Relaxed surfaces of InAlF6 (R-3)

Miller indices refer to the conventional cell with roughly a = 5.1 Å, c = 13.5 Å. A slab's termination, or an adsorbate's site, needn't be the most stable one. Unless it was free, the lattice is the bulk crystal's, which may come from another functional.

A (01-12) slab (3 Al, 18 F and 3 In atoms), relaxed in r2SCAN:
24
Lattice="5.068 0 0 0 5.3639 0 0 0 25.09" pbc="T T F"
F 1.894 2.508 7.237
F 4.055 1.659 8.419
F 3.544 4.176 8.382
Al 2.557 2.661 8.775
In 0.016 0.008 8.991
F 1.143 3.715 9.332
F 1.695 1.115 9.352
F 3.139 2.817 10.535
F 4.369 0.147 10.906
F 1.434 4.668 12.05
F 0.874 1.801 12.077
Al 0 0.288 12.545
In 2.534 2.97 12.545
F 3.634 1.272 13.04
F 4.194 4.138 13.013
F 0.699 0.429 14.184
F 1.929 3.123 14.555
F 3.373 4.824 15.738
F 3.925 2.224 15.758
In 5.052 0.568 16.099
Al 2.511 3.279 16.315
F 1.524 1.764 16.707
F 1.013 4.281 16.671
F 3.174 3.431 17.853

A (11-20) slab (5 Al, 30 F and 5 In atoms), relaxed in r2SCAN:
40
Lattice="5.3639 0 0 0.5756 7.357 0 0 0 26.6125" pbc="T T F"
F 2.179 0.685 6.942
F 4.345 3.044 6.985
F 3.109 5.629 7.771
In 3.038 3.58 8.289
Al 3.268 7.332 8.345
F 4.872 6.977 8.999
F 2.847 1.65 9.122
F 1.264 4.04 9.249
F 2.222 6.9 9.695
F 4.16 4.154 9.957
F 5.498 1.985 10.198
In 5.328 0.02 10.788
Al 0.314 3.682 10.769
F 0.488 5.384 11.349
F 1.839 3.25 11.622
F 3.593 0.436 11.814
F 4.722 3.26 12.26
F 1.132 0.415 12.468
F 3.119 5.662 12.716
Al 2.682 0 13.306
In 2.97 3.678 13.306
F 2.82 1.695 13.897
F 4.807 6.942 14.144
F 1.218 4.097 14.352
F 2.347 6.921 14.799
F 4.1 4.107 14.991
F 5.451 1.973 15.264
Al 5.626 3.675 15.843
In 0.611 7.337 15.825
F 0.441 5.372 16.415
F 1.779 3.203 16.656
F 3.718 0.457 16.918
F 4.675 3.317 17.363
F 3.092 5.707 17.491
F 1.068 0.38 17.614
Al 2.671 0.025 18.267
In 2.902 3.777 18.323
F 2.83 1.728 18.842
F 1.594 4.313 19.628
F 3.761 6.672 19.67

A (11-26) slab (7 Al, 42 F and 7 In atoms), relaxed in r2SCAN:
56
Lattice="7.3794 0 0 -3.4805 8.0585 0 0 0 25.4299" pbc="T T F"
F 0.92 6.755 6.541
F 6.673 0.321 7.277
F 2.361 0.577 7.344
F 0.859 2.522 7.537
In 4.491 0.241 7.666
Al 0.77 0.785 8.056
F 4.725 2.182 8.132
F 3.784 4.605 8.117
F -2.42 7.357 9
F -1.214 4.094 9.098
Al 4.393 3.598 9.325
In 0.746 3.544 9.398
F 0.098 1.493 9.511
F 2.707 2.888 9.635
F 0.558 7.881 9.628
F 1.29 5.491 9.778
F 4.21 4.879 10.629
F 4.961 2.495 10.686
F 2.727 7.349 10.787
In -2.66 6.838 11.031
Al 1.031 6.806 11.023
F -0.672 6.259 11.184
F 0.553 3.208 11.433
F 1.421 0.706 11.543
F 4.217 0.099 12.169
F 1.543 5.729 12.365
F 2.75 2.634 12.607
Al 1.046 2.045 12.715
In 4.736 2.045 12.715
F 6.722 1.457 12.823
F 4.448 6.42 13.065
F 5.254 3.992 13.261
F 0.671 3.385 13.887
F 1.539 0.883 13.997
F -0.717 5.891 14.246
In 1.272 5.312 14.399
Al 4.96 5.343 14.407
F 3.264 4.8 14.643
F 4.511 1.596 14.744
F 1.781 7.27 14.801
F -2.679 6.658 15.651
F 6.765 1.203 15.795
F 5.433 4.269 15.802
F 1.994 2.598 15.919
In 1.346 0.546 16.032
Al 5.079 0.493 16.105
F -0.174 8.055 16.332
F 1.032 4.792 16.43
F 4.747 1.909 17.297
F 2.207 7.544 17.313
Al 1.321 3.306 17.374
In 4.98 3.85 17.764
F 1.233 1.568 17.893
F -0.269 3.514 18.085
F 2.799 3.77 18.153
F -2.308 5.394 18.889

A (10-14) slab (4 Al, 24 F and 4 In atoms), relaxed in r2SCAN:
32
Lattice="5.068 0 0 0 7.3794 0 0 0 24.5976" pbc="T T F"
F 1.348 0.445 6.954
F 4.308 4.061 6.954
In 0.101 0.056 8.368
Al 5.014 3.748 8.413
F 4.47 2.023 8.457
F 0.62 5.428 8.524
F 1.482 3.2 9.136
F 3.421 6.936 9.374
F 4.087 4.082 9.875
F 1.117 0.37 10.165
F 3.175 1.533 11.002
In 2.45 3.475 10.982
F 1.98 5.502 11.012
Al 2.61 7.195 10.983
F 4.101 6.669 11.841
F 0.728 2.968 11.996
F 1.806 0.094 12.601
F 3.501 3.773 12.757
F 4.427 1.529 13.596
Al 4.992 3.247 13.615
F 0.554 4.94 13.586
In 0.084 6.967 13.616
F 1.417 2.692 14.432
F 3.515 6.359 14.723
F 4.181 3.505 15.224
F 1.052 7.242 15.462
F 3.132 1.039 16.14
F 1.914 5.014 16.074
In 2.433 3.006 16.229
Al 2.588 6.693 16.184
F 1.186 2.618 17.643
F 3.294 6.381 17.644

A (01-12) slab (5 Al, 30 F and 5 In atoms), relaxed in r2SCAN with the first 14 atoms held:
40
Lattice="5.068 0 0 0 5.3639 0 0 0 32.4469" pbc="T T F"
F 3.602 1.245 12.989
F 4.205 4.125 12.976
F 0.603 0.43 14.241
F 1.931 3.116 14.527
F 4 2.3 15.78
F 3.397 4.784 15.792
In 0 0.576 16.223
Al 2.534 3.258 16.223
F 1.671 1.731 16.655
F 1.068 4.215 16.667
F 3.137 3.399 17.92
F 4.465 0.721 18.205
F 0.863 2.39 19.471
F 1.466 5.27 19.458
F 1.901 2.535 7.208
F 4.063 1.666 8.391
F 3.559 4.185 8.36
Al 2.567 2.673 8.744
In 0.025 0.018 8.976
F 1.703 1.129 9.32
F 1.16 3.73 9.318
F 3.148 2.821 10.506
F 4.413 0.148 10.898
F 0.866 1.808 12.108
F 1.456 4.69 12.093
In 2.544 2.968 12.51
Al 0.001 0.288 12.566
Al 5.067 0.863 19.881
In 2.524 3.547 19.937
F 4.202 4.707 20.339
F 3.612 1.825 20.354
F 0.655 1.003 21.549
F 1.92 3.694 21.941
F 3.365 0.022 23.127
F 3.908 2.785 23.129
In 5.043 1.133 23.471
Al 2.501 3.842 23.703
F 1.509 2.33 24.087
F 1.005 4.849 24.056
F 3.167 3.98 25.239
